Relaxed structures from a DFT study of an O vacancy in amorphous In-Ga-Zn oxide (In:Ga:Zn = 2:3:1)

They can include metastable forms and reference structures, such as a clean host or a free molecule. Learned potentials proposed many of the starting structures, and made any amorphous part.

A periodic cell (Ga36In24O101Zn12, charge +2), relaxed in HSE06:
173
Lattice="13.1329 0 0 0 13.1329 0 0 0 13.1329" pbc="T T T"
O 9.57 3.863 0.207
O 3.833 1.891 0.325
O 12.407 8.996 0.338
Ga 10.014 2.054 0.436
Ga 6.974 0.412 0.542
Ga 3.9 12.389 0.534
In 7.474 3.734 0.575
Ga 5.141 9.473 0.617
O 0.316 0.052 0.743
In 7.551 7.22 0.663
O 10.287 11.53 0.82
O 11.875 5.273 0.856
Ga 12.786 1.704 1.011
O 3.683 4.991 0.974
Zn 2.95 6.836 0.951
In 12.697 7.191 1.132
O 8.323 1.554 1.215
In 8.271 10.49 1.214
O 5.067 11.173 1.305
O 2.11 10.611 1.409
O 0.893 2.97 1.472
O 9.385 6.755 1.557
O 6.666 8.984 1.597
Ga 10.083 5.005 1.698
O 3.948 8.431 1.721
O 11.143 1.603 1.939
O 5.894 3.161 1.906
Ga 4.434 1.61 2.037
O 3.303 0.032 2.084
O 6.025 0.59 2.221
O 1.098 6.182 2.164
O 6.213 6.39 2.199
Zn 13.116 4.47 2.443
In 1.302 12.325 2.439
O 8.392 4.293 2.505
Ga 10.988 11.351 2.526
Ga 2.917 9.647 2.737
O 12.729 10.877 2.702
In 4.649 4.666 2.804
O 7.846 11.858 2.754
Zn 9.949 8.035 3.003
O 9.689 10 2.978
O 11.953 7.919 3.136
Zn 5.47 8 3.069
In 7.388 2.177 3.165
O 3.632 2.661 3.336
O 11.151 4.814 3.277
In 5.722 11.737 3.265
O 1.575 8.677 3.583
O 0.837 0.823 3.694
Ga 10.704 1.202 3.721
In 7.585 5.835 3.701
Ga 1.862 2.32 3.789
Ga 1.771 6.818 3.753
Ga 12.983 9.416 3.84
O 3.465 6.16 3.882
O 4.19 10.27 3.852
O 10.746 12.509 3.968
O 0.977 3.857 4.054
O 9.147 2.063 4.162
Ga 8.614 10.983 4.255
Zn 11.925 6.414 4.384
O 8.792 7.358 4.364
O 5.856 4.878 4.464
O 1.846 11.638 4.479
O 6.883 10.504 4.676
In 10.149 3.867 4.94
O 4.719 12.647 4.878
O 6.263 2.3 4.967
O 11.568 2.258 4.981
O 5.687 7.809 4.973
O 0.625 6.358 5.103
Ga 3.478 11.329 5.363
Ga 1.351 0.035 5.473
O 8.338 4.767 5.494
O 12.447 9.852 5.482
In 4.532 1.407 5.551
O 2.41 1.683 5.645
Ga 1.067 4.677 5.663
In 4.585 6.117 5.689
Ga 5.938 9.427 5.789
O 11.034 5.717 5.904
O 9.54 10.96 5.883
In 11.585 11.592 5.946
Ga 6.776 3.804 5.98
Zn 9.285 6.603 6.064
O 12.857 0.13 6.383
O 4.301 10.045 6.484
O 2.649 4.506 6.57
Ga 11.841 2.209 6.778
O 0.045 3.622 6.921
Zn 8.866 9.521 6.898
O 2.527 12.292 6.901
O 5.683 4.908 6.999
O 3.494 7.132 7.128
O 10.473 3.53 7.23
Zn 1.972 2.753 7.335
O 6.975 9.45 7.319
O 7.525 2.635 7.4
O 9.361 7.831 7.505
O 4.777 1.295 7.63
In 11.905 5.197 7.749
Ga 3.587 8.855 7.656
Zn 1.352 11.121 7.991
O 0.532 6.339 8.115
O 1.86 9.281 8.095
Ga 8.942 3.477 8.248
O 11.426 1.266 8.272
O 12.54 11.466 8.294
In 2.598 5.683 8.382
Ga 12.881 0.162 8.576
O 1.256 1.395 8.634
Ga 6.289 1.828 8.578
O 8.329 5.17 8.555
In 3.409 0.22 8.825
In 6.281 5.421 8.897
Ga 0.807 8.008 8.863
Ga 9.001 6.849 9.026
Ga 6.571 8.97 9.027
O 4.722 8.841 9.137
O 2.391 3.697 9.248
O 10.798 6.061 9.21
O 7.15 7.285 9.459
O 5.991 3.391 9.55
O 4.328 5.525 9.615
O 12.5 8.728 9.72
O 1.895 12.132 9.699
O 7.025 0.633 9.836
O 9.235 2.714 9.915
O 4.58 11.815 9.882
Ga 4.167 3.621 9.978
Ga 1.067 2.666 10.081
O 2.064 7.131 10.084
Zn 12.151 10.708 10.072
O 12.494 3.464 10.172
O 7.462 10.138 10.203
O 4.077 1.679 10.296
Ga 11.422 7.371 10.326
O 12.431 0.259 10.444
In 11.113 1.852 10.377
O 9.672 7.929 10.489
Ga 3.106 11.197 10.772
Ga 8.021 1.724 10.899
In 3.93 8.173 10.903
Ga 8.91 9.444 11.16
O 2.444 9.576 11.201
O 10.27 10.745 11.177
In 6.203 11.605 11.152
O 12.438 6.456 11.535
Ga 1.179 6.503 11.566
O 1.44 1.949 11.711
O 4.311 3.804 11.832
O 13.073 11.061 11.798
In 0.843 13.028 11.815
O 9.558 1.056 11.881
Ga 4.909 1.781 11.935
O 5.136 9.81 11.969
In 12.3 4.367 12.124
O 1.271 4.749 12.064
Zn 9.594 12.298 12.17
O 6.806 2.164 12.275
O 2.718 12.145 12.318
O 4.353 7.023 12.476
O 5.376 -0.001 12.581
O 11.749 2.371 12.674
Ga 4.934 5.323 12.659
O 6.781 5.475 12.77
Zn 11.463 10.457 12.811
O 7.705 12.012 12.785
O 8.497 8.987 12.887
In 1.183 9.724 12.867
O 1.495 7.581 13.021
In 2.401 3.35 13.106

A periodic cell (Ga36In24O101Zn12), relaxed in r2SCAN:
173
Lattice="13.1329 0 0 0 13.1329 0 0 0 13.1329" pbc="T T T"
O 3.901 1.971 0.245
O 9.595 3.742 0.272
Ga 5.048 9.329 0.336
Ga 9.989 1.889 0.457
In 7.444 3.683 0.532
In 7.505 7.168 0.533
Ga 4 12.335 0.52
O 0.539 0.034 0.632
O 10.419 11.349 0.655
Ga 7.125 0.016 0.834
Ga 12.833 1.608 0.854
O 11.784 5.429 0.853
O 3.583 5.209 0.954
In 12.4 7.587 1.044
In 8.294 10.295 1.005
Zn 2.601 6.877 1.148
O 8.244 1.501 1.175
O 4.823 10.94 1.333
O 6.552 8.882 1.354
O 0.854 2.947 1.494
O 1.925 10.587 1.497
O 11.19 0.937 1.617
O 9.232 6.699 1.643
O 3.789 8.412 1.647
Ga 10.021 4.987 1.704
O 5.808 3.219 1.855
O 3.326 0.06 2.002
Ga 4.415 1.671 1.999
O 6.126 6.326 2.108
O 7.486 11.836 2.089
O 0.885 6.473 2.151
Ga 11.078 12.195 2.154
O 5.945 0.669 2.408
Zn 12.982 4.717 2.388
O 8.313 4.237 2.502
In 1.336 12.383 2.47
Ga 2.911 9.68 2.735
In 4.557 4.735 2.769
O 9.313 9.805 2.752
O 12.553 11.26 2.802
Zn 5.383 7.98 2.876
O 3.444 2.818 3.095
Zn 9.839 8.02 3.07
In 7.261 2.261 3.172
In 5.626 11.739 3.199
Ga 1.628 2.508 3.303
O 11.084 4.859 3.266
O 11.835 8.124 3.327
O 9.9 12.411 3.587
O 0.842 0.923 3.667
In 7.54 5.865 3.65
O 1.468 8.874 3.652
O 3.331 6.294 3.809
Ga 1.627 7.019 3.788
O 0.881 4.023 3.927
Ga 12.846 9.699 3.893
O 4.151 10.284 3.902
Ga 8.807 10.896 4.13
O 8.915 2.098 4.319
O 5.787 4.934 4.421
Zn 11.849 6.556 4.491
O 8.744 7.325 4.486
O 6.978 10.677 4.525
O 1.878 11.798 4.513
Ga 10.113 0.787 4.614
O 5.659 7.876 4.78
O 11.474 2.086 4.895
In 10.204 3.787 4.91
O 4.736 12.657 4.908
O 6.129 2.391 4.987
O 0.571 6.429 5.14
O 8.315 4.705 5.448
Ga 3.468 11.393 5.426
Ga 1.37 0.209 5.458
In 4.491 1.397 5.63
Ga 1.075 4.711 5.602
In 4.527 6.181 5.602
Ga 5.979 9.504 5.574
O 12.681 10.117 5.625
O 2.451 1.734 5.729
O 9.696 10.545 5.714
O 11.048 5.588 5.91
Ga 6.742 3.827 5.999
Zn 9.236 6.362 6.106
O 10.369 0.153 6.334
In 11.518 11.555 6.39
O 2.717 4.575 6.461
O 4.409 10.113 6.456
O 13.049 0.278 6.596
Zn 8.881 9.18 6.629
Ga 11.567 1.684 6.721
O 0.15 3.622 6.841
O 5.683 5.015 6.955
O 2.602 12.284 6.998
O 3.513 7.192 7.096
O 7.011 9.29 7.108
O 10.449 3.321 7.168
Zn 1.897 2.746 7.306
O 7.476 2.625 7.434
O 9.453 7.644 7.477
Ga 3.659 8.925 7.59
O 4.784 1.31 7.704
In 11.947 4.949 7.746
O 0.52 6.311 8.016
O 1.908 9.277 8.042
Zn 1.425 11.127 8.063
Ga 8.966 3.381 8.244
In 2.585 5.679 8.276
O 12.598 11.478 8.401
O 11.634 1.366 8.516
O 8.327 5.08 8.544
Ga 6.257 1.868 8.643
Ga 13.032 0.193 8.676
Ga 0.818 7.983 8.72
O 1.42 1.396 8.789
In 3.418 0.224 8.87
In 6.277 5.476 8.852
Ga 6.647 8.982 8.872
Ga 9.031 6.732 9.003
O 4.796 8.936 9.072
O 10.836 5.889 9.18
O 2.452 3.769 9.274
O 7.188 7.297 9.399
O 5.883 3.499 9.485
O 4.335 5.804 9.621
O 12.513 8.703 9.575
O 4.773 11.942 9.776
O 2.052 12.008 9.836
O 7.056 0.653 9.877
O 9.312 2.686 9.933
O 1.971 7.043 10.03
O 7.596 10.136 10.001
Ga 1.125 2.732 10.133
Ga 4.155 3.659 10.087
Ga 11.463 7.313 10.144
O 12.563 3.533 10.21
Zn 12.192 10.64 10.16
O 4.151 1.72 10.417
O 9.72 7.83 10.389
In 11.229 1.846 10.507
O 12.527 0.149 10.569
In 3.97 7.767 10.582
Ga 3.573 10.983 10.772
Ga 8.123 1.702 10.94
O 2.691 9.404 11.018
Ga 8.983 9.383 11.001
In 6.464 11.747 10.972
O 10.427 10.561 11.14
O 12.38 6.523 11.506
Ga 1.1 6.57 11.573
In 1.069 12.913 11.724
O 1.476 1.971 11.752
O 4.168 4.147 11.846
O 5.146 10.191 11.828
O 9.649 0.974 11.876
O 13.109 10.807 11.937
Ga 5.089 1.69 11.989
O 6.835 2.402 12.071
Zn 9.824 12.165 12.078
In 12.233 4.463 12.161
O 1.203 4.849 12.194
O 2.841 11.874 12.322
O 4.766 7.39 12.439
O 7.892 11.954 12.526
O 11.766 2.439 12.682
O 6.783 5.436 12.697
O 8.505 8.829 12.683
In 1.61 9.837 12.731
Ga 4.925 5.562 12.758
O 5.545 13.125 12.755
O 1.426 7.738 12.955
Zn 11.636 9.987 13.029
In 2.454 3.428 13.06

A periodic cell (Ga36In24O101Zn12), relaxed in HSE06:
173
Lattice="13.1329 0 0 0 13.1329 0 0 0 13.1329" pbc="T T T"
O 3.94 2.021 0.239
O 9.586 3.727 0.282
Ga 5.046 9.33 0.343
Ga 9.981 1.881 0.457
In 7.445 3.681 0.538
In 7.516 7.165 0.54
Ga 4.005 12.325 0.522
O 0.537 0.035 0.627
O 10.409 11.34 0.665
Ga 7.119 0.014 0.836
Ga 12.826 1.603 0.848
O 11.792 5.423 0.848
O 3.602 5.218 0.96
In 8.289 10.292 1.015
Zn 2.602 6.879 1.141
In 12.405 7.575 1.05
O 8.236 1.493 1.171
O 6.555 8.877 1.336
O 4.814 10.937 1.351
O 0.851 2.941 1.476
O 1.924 10.588 1.494
O 11.185 0.925 1.607
O 9.255 6.694 1.599
Ga 10.026 4.982 1.694
O 3.793 8.417 1.65
O 5.828 3.224 1.874
O 3.313 0.082 1.97
Ga 4.418 1.675 1.989
O 6.144 6.334 2.116
O 7.464 11.828 2.076
O 0.89 6.482 2.158
Ga 11.071 12.193 2.158
O 5.938 0.67 2.42
Zn 12.987 4.716 2.384
O 8.322 4.232 2.496
In 1.339 12.387 2.462
Ga 2.915 9.687 2.732
In 4.556 4.736 2.77
O 9.29 9.805 2.765
O 12.553 11.263 2.792
Zn 5.401 7.982 2.875
Zn 9.832 8.016 3.041
O 3.44 2.834 3.057
In 7.246 2.254 3.181
In 5.63 11.738 3.207
Ga 1.633 2.516 3.261
O 11.081 4.843 3.257
O 11.83 8.128 3.326
In 7.538 5.827 3.637
O 1.47 8.878 3.647
O 9.901 12.405 3.598
O 0.861 0.933 3.651
O 3.335 6.293 3.825
Ga 1.636 7.025 3.793
O 0.89 4.015 3.917
Ga 12.845 9.7 3.881
O 4.143 10.303 3.9
Ga 8.817 10.888 4.155
O 8.897 2.087 4.314
O 5.779 4.945 4.414
O 8.739 7.281 4.431
Zn 11.859 6.548 4.477
O 6.984 10.693 4.538
O 1.886 11.824 4.511
Ga 10.091 0.783 4.628
O 5.66 7.907 4.786
O 11.442 2.085 4.903
In 10.192 3.784 4.901
O 4.747 12.649 4.915
O 6.111 2.406 4.997
O 0.575 6.412 5.128
Ga 1.368 0.231 5.439
O 8.315 4.692 5.446
Ga 3.465 11.4 5.431
Ga 1.086 4.699 5.59
In 4.56 6.215 5.591
Ga 5.977 9.528 5.588
O 12.664 10.136 5.604
In 4.515 1.369 5.662
O 2.483 1.711 5.744
O 9.698 10.559 5.744
O 11.032 5.59 5.888
Ga 6.747 3.826 6.011
Zn 9.232 6.384 6.069
O 10.377 0.148 6.339
O 4.391 10.098 6.449
In 11.531 11.565 6.396
O 2.7 4.552 6.481
O 13.054 0.288 6.587
Ga 11.557 1.688 6.725
Zn 8.868 9.234 6.702
O 0.138 3.631 6.826
O 5.711 5.049 6.939
O 2.62 12.269 7.013
O 3.507 7.183 7.078
O 6.994 9.338 7.133
O 10.446 3.328 7.17
Zn 1.887 2.744 7.296
O 7.475 2.634 7.45
O 9.409 7.643 7.464
Ga 3.649 8.911 7.585
O 4.806 1.276 7.721
In 11.945 4.974 7.7
O 0.528 6.308 8.009
O 1.904 9.264 8.048
Zn 1.441 11.12 8.076
Ga 8.972 3.386 8.254
In 2.584 5.673 8.266
O 12.609 11.491 8.402
O 11.641 1.368 8.517
O 8.316 5.067 8.594
Ga 13.04 0.204 8.674
Ga 6.262 1.868 8.658
Ga 0.813 7.973 8.723
O 1.432 1.394 8.785
In 6.265 5.476 8.848
In 3.431 0.205 8.873
Ga 6.625 8.978 8.884
Ga 9.018 6.728 8.992
O 10.839 5.902 9.132
O 4.778 8.923 9.073
O 2.446 3.776 9.289
O 7.175 7.292 9.379
O 5.856 3.507 9.465
O 4.325 5.823 9.594
O 12.502 8.683 9.569
O 4.781 11.94 9.8
O 2.069 12.011 9.846
O 7.063 0.661 9.889
O 9.325 2.668 9.932
O 1.958 7.043 10.036
O 7.586 10.117 10.018
Ga 1.132 2.717 10.134
Ga 4.143 3.652 10.091
Ga 11.453 7.294 10.138
O 12.575 3.508 10.246
Zn 12.188 10.623 10.155
O 4.164 1.72 10.422
O 9.712 7.816 10.382
In 11.238 1.843 10.507
O 12.556 0.173 10.567
In 3.948 7.757 10.575
Ga 3.576 10.987 10.793
Ga 8.137 1.7 10.947
O 2.706 9.406 11.046
Ga 8.982 9.368 11.009
In 6.468 11.73 10.978
O 10.416 10.555 11.131
O 12.375 6.492 11.483
Ga 1.088 6.567 11.576
In 1.078 12.917 11.728
O 1.501 1.969 11.752
O 4.145 4.191 11.829
O 9.658 0.968 11.877
O 5.146 10.214 11.853
O 13.109 10.797 11.934
Ga 5.107 1.681 11.985
O 6.845 2.41 12.067
Zn 9.811 12.152 12.085
In 12.258 4.447 12.174
O 1.207 4.859 12.224
O 2.837 11.88 12.329
O 4.754 7.394 12.421
O 7.881 11.954 12.524
O 11.761 2.44 12.69
O 6.78 5.439 12.723
O 8.51 8.833 12.694
In 1.599 9.833 12.733
Ga 4.927 5.575 12.757
O 5.543 13.13 12.772
O 1.422 7.739 12.949
In 2.467 3.432 13.045
Zn 11.633 9.989 13.034

A periodic cell (Ga36In24O101Zn12), relaxed in r2SCAN:
173
Lattice="13.1329 0 0 0 13.1329 0 0 0 13.1329" pbc="T T T"
Ga 5.055 9.246 0.338
Ga 9.976 1.867 0.424
O 4.056 2.141 0.355
O 9.511 3.716 0.435
O 12.511 9.045 0.391
In 7.415 3.53 0.545
Ga 3.914 12.197 0.529
O 0.487 0.071 0.582
In 7.56 7.094 0.566
O 10.275 11.531 0.653
Ga 12.823 1.669 0.815
O 11.796 5.337 0.801
Ga 7.093 13.08 0.846
O 3.726 5.108 1.02
In 8.29 10.258 1.004
O 8.24 1.421 1.112
Zn 2.775 6.789 1.155
In 12.616 7.24 1.207
O 6.577 8.812 1.344
O 2.069 10.684 1.331
O 4.872 10.885 1.327
O 0.816 3.02 1.37
O 11.188 1.006 1.609
O 9.261 6.585 1.701
O 3.854 8.369 1.681
Ga 10.15 4.926 1.807
O 3.308 0.043 1.967
Ga 4.438 1.57 2.057
O 6.122 3.199 2.115
O 7.513 11.789 2.123
O 1.069 6.272 2.2
O 6.273 6.26 2.202
Ga 11.048 12.289 2.16
O 5.961 0.596 2.423
In 1.302 12.425 2.397
Zn 0.047 4.495 2.457
Ga 2.936 9.714 2.627
O 9.319 9.743 2.735
O 12.553 11.301 2.666
In 4.708 4.663 2.833
Zn 5.452 7.924 2.908
O 8.837 4.094 3.053
Zn 9.878 7.976 3.063
O 11.896 8.08 3.186
In 5.627 11.697 3.203
O 3.638 2.717 3.27
O 11.403 4.969 3.289
In 7.47 1.985 3.373
O 1.459 8.861 3.455
O 9.946 12.351 3.648
O 0.842 0.936 3.672
In 7.664 5.772 3.724
Ga 12.846 9.731 3.729
Ga 1.897 2.4 3.849
O 3.455 6.303 3.823
Ga 1.759 7.029 3.773
O 4.117 10.279 3.879
O 1.099 3.99 4.037
Ga 8.787 10.858 4.084
O 1.811 11.74 4.421
O 5.867 4.949 4.524
Zn 11.957 6.605 4.499
O 8.839 7.278 4.507
O 6.96 10.676 4.543
Ga 9.531 0.816 4.575
O 10.933 2.109 4.802
O 5.691 7.915 4.817
In 10.222 4.033 4.858
O 4.669 12.66 4.874
O 6.184 2.386 5.083
O 0.674 6.524 5.135
O 12.576 10.167 5.444
Ga 3.401 11.376 5.354
Ga 1.273 0.097 5.451
In 4.512 1.394 5.62
O 2.409 1.722 5.646
In 4.59 6.242 5.643
Ga 5.944 9.545 5.616
O 8.339 4.739 5.667
Ga 1.114 4.824 5.671
O 9.625 10.51 5.698
O 11.1 5.698 5.949
Ga 6.709 3.881 6.07
Zn 9.284 6.452 6.196
In 11.393 11.617 6.205
O 10.084 0.155 6.258
O 12.853 0.315 6.447
O 2.747 4.565 6.518
O 4.346 10.151 6.453
Ga 11.235 1.647 6.627
Zn 8.81 9.239 6.717
O 0.142 3.678 6.789
O 2.454 12.316 6.881
O 5.658 5.065 7.041
O 3.479 7.226 7.079
O 10.417 3.394 7.176
O 6.942 9.332 7.168
Zn 1.859 2.781 7.276
O 7.457 2.642 7.469
O 9.407 7.718 7.575
Ga 3.617 8.952 7.601
O 4.726 1.295 7.704
In 11.955 4.922 7.802
O 0.541 6.291 7.999
O 1.853 9.294 8.012
Zn 1.336 11.132 8.01
Ga 8.929 3.455 8.248
In 2.64 5.698 8.32
O 12.517 11.522 8.275
O 11.458 1.329 8.414
Ga 12.925 0.246 8.548
Ga 6.22 1.859 8.633
O 1.364 1.405 8.686
O 8.279 5.111 8.682
Ga 0.795 7.974 8.698
In 3.373 0.202 8.872
Ga 6.583 8.991 8.927
In 6.234 5.502 8.953
Ga 9.002 6.761 9.078
O 4.729 8.963 9.096
O 10.827 5.913 9.194
O 2.443 3.749 9.261
O 5.809 3.484 9.474
O 7.16 7.333 9.48
O 12.488 8.713 9.545
O 4.322 5.905 9.682
O 2.008 11.979 9.736
O 4.702 11.881 9.764
O 7.002 0.639 9.853
O 9.259 2.726 9.928
O 1.961 7.084 10.006
O 7.555 10.134 10.044
Zn 12.163 10.67 10.023
Ga 1.096 2.71 10.097
O 12.536 3.53 10.106
Ga 4.102 3.56 10.107
Ga 11.47 7.324 10.173
In 11.165 1.864 10.426
O 9.732 7.843 10.445
O 12.545 0.278 10.451
O 4.11 1.658 10.452
In 3.927 7.848 10.666
Ga 3.435 10.985 10.78
Ga 8.062 1.711 10.894
Ga 8.958 9.388 11.024
In 6.352 11.693 10.997
O 2.567 9.42 11.133
O 10.36 10.647 11.075
Ga 1.142 6.508 11.539
O 12.415 6.521 11.507
O 1.49 1.967 11.711
O 13.131 10.991 11.723
In 1.028 12.931 11.665
O 9.588 0.998 11.82
O 4.077 4.176 11.81
O 5.067 10.098 11.822
Ga 5.047 1.594 12.023
O 6.771 2.374 12.039
Zn 9.65 12.221 12.004
In 12.264 4.435 12.09
O 1.219 4.764 12.065
O 2.889 12.1 12.194
O 4.79 7.336 12.472
O 7.796 11.876 12.527
O 11.694 2.449 12.609
Ga 4.95 5.498 12.723
O 8.562 8.782 12.713
O 6.802 5.348 12.758
In 1.28 9.671 12.77
Zn 11.552 10.474 12.821
O 5.503 13.07 12.795
O 1.569 7.541 12.978
In 2.438 3.399 13.08

A periodic cell (Ga36In24O101Zn12), relaxed in HSE06:
173
Lattice="13.1329 0 0 0 13.1329 0 0 0 13.1329" pbc="T T T"
O 12.503 9.002 0.342
Ga 5.045 9.24 0.334
Ga 9.973 1.865 0.428
O 4.08 2.166 0.364
In 7.43 3.535 0.548
O 9.514 3.71 0.453
Ga 3.926 12.197 0.508
O 0.481 0.074 0.585
In 7.582 7.1 0.579
O 10.273 11.514 0.656
Ga 12.815 1.666 0.819
O 11.809 5.357 0.786
Ga 7.086 13.091 0.834
O 3.753 5.121 1.035
In 8.281 10.262 1.01
O 8.235 1.415 1.097
Zn 2.772 6.787 1.147
In 12.617 7.242 1.232
O 0.807 3.026 1.34
O 6.573 8.81 1.319
O 2.024 10.657 1.332
O 4.828 10.872 1.337
O 11.182 0.994 1.606
O 9.311 6.614 1.645
O 3.855 8.365 1.681
Ga 10.172 4.949 1.796
O 3.284 0.033 1.935
Ga 4.401 1.542 2.056
O 6.184 3.234 2.142
O 7.464 11.784 2.088
O 1.078 6.293 2.213
O 6.304 6.275 2.215
Ga 11.032 12.283 2.163
O 5.939 0.605 2.427
In 1.29 12.417 2.388
Zn 0.082 4.493 2.461
Ga 2.938 9.719 2.613
O 9.282 9.752 2.749
O 12.538 11.304 2.671
In 4.722 4.654 2.835
Zn 5.466 7.928 2.903
Zn 9.875 7.987 3.039
O 8.889 4.144 3.053
O 3.636 2.728 3.234
O 11.9 8.097 3.184
In 5.62 11.692 3.195
O 11.439 4.974 3.274
In 7.425 1.962 3.393
O 1.471 8.866 3.474
O 9.906 12.361 3.633
O 0.875 0.932 3.671
In 7.666 5.746 3.724
Ga 12.861 9.742 3.738
O 3.466 6.301 3.845
Ga 1.778 7.038 3.786
Ga 1.928 2.39 3.874
O 4.116 10.284 3.869
O 1.123 3.975 4.041
Ga 8.791 10.857 4.115
O 1.806 11.732 4.399
O 5.868 4.957 4.521
Zn 11.978 6.596 4.479
O 8.843 7.249 4.465
Ga 9.524 0.825 4.572
O 6.959 10.704 4.553
O 10.907 2.124 4.815
In 10.222 4.047 4.83
O 5.703 7.945 4.82
O 4.661 12.649 4.864
O 6.144 2.391 5.105
O 0.685 6.509 5.13
Ga 3.389 11.366 5.339
Ga 1.277 0.084 5.445
O 12.561 10.189 5.441
O 2.436 1.707 5.649
In 4.628 6.277 5.634
Ga 5.942 9.571 5.622
In 4.527 1.345 5.674
O 8.34 4.725 5.664
Ga 1.124 4.813 5.668
O 9.631 10.53 5.727
O 11.087 5.7 5.921
Ga 6.709 3.881 6.074
O 10.091 0.159 6.246
Zn 9.279 6.469 6.164
In 11.403 11.632 6.223
O 12.857 0.316 6.443
O 4.324 10.132 6.44
O 2.726 4.533 6.549
Ga 11.22 1.657 6.634
O 0.126 3.688 6.779
Zn 8.797 9.291 6.775
O 2.447 12.303 6.851
O 5.678 5.093 7.025
O 3.485 7.209 7.074
O 10.418 3.399 7.19
O 6.924 9.385 7.187
Zn 1.838 2.774 7.273
O 7.452 2.652 7.482
O 9.358 7.718 7.558
Ga 3.606 8.934 7.595
O 4.74 1.256 7.736
In 11.944 4.949 7.753
O 0.541 6.292 7.992
O 1.849 9.281 8.011
Zn 1.356 11.131 8.007
Ga 8.931 3.461 8.257
In 2.627 5.688 8.312
O 12.531 11.532 8.282
O 11.46 1.321 8.414
Ga 12.933 0.253 8.548
Ga 6.226 1.865 8.649
O 1.376 1.404 8.687
O 8.267 5.101 8.721
Ga 0.788 7.967 8.698
In 3.39 0.213 8.928
In 6.222 5.499 8.942
Ga 6.562 8.988 8.933
O 10.82 5.929 9.138
Ga 8.985 6.759 9.063
O 4.71 8.947 9.098
O 2.432 3.757 9.29
O 5.786 3.493 9.458
O 7.139 7.327 9.453
O 12.476 8.694 9.542
O 4.308 5.891 9.665
O 2.031 11.977 9.731
O 4.711 11.883 9.79
O 7.011 0.653 9.863
O 9.27 2.713 9.926
O 1.949 7.076 10.005
Zn 12.162 10.654 10.02
Ga 1.1 2.695 10.109
O 12.545 3.502 10.149
Ga 4.094 3.584 10.119
O 7.547 10.115 10.053
Ga 11.456 7.302 10.161
O 12.571 0.301 10.45
In 11.172 1.864 10.424
O 9.72 7.829 10.435
O 4.121 1.675 10.469
In 3.9 7.824 10.652
Ga 3.442 10.978 10.794
Ga 8.079 1.71 10.902
Ga 8.959 9.377 11.026
In 6.358 11.678 10.999
O 2.579 9.413 11.148
O 10.354 10.64 11.071
Ga 1.129 6.495 11.536
O 12.414 6.471 11.461
O 1.514 1.953 11.716
O 13.131 10.986 11.723
In 1.022 12.923 11.68
O 9.602 0.995 11.819
O 4.091 4.186 11.824
O 5.064 10.126 11.841
Ga 5.065 1.616 12.032
O 6.787 2.388 12.04
Zn 9.645 12.213 12.011
In 12.292 4.413 12.112
O 1.233 4.763 12.085
O 2.878 12.095 12.194
O 4.771 7.339 12.449
O 7.788 11.887 12.514
O 11.69 2.447 12.622
Ga 4.96 5.51 12.737
O 8.562 8.798 12.718
O 6.808 5.363 12.786
In 1.269 9.655 12.761
Zn 11.545 10.452 12.817
O 5.499 13.086 12.803
O 1.566 7.531 12.966
In 2.446 3.387 13.073
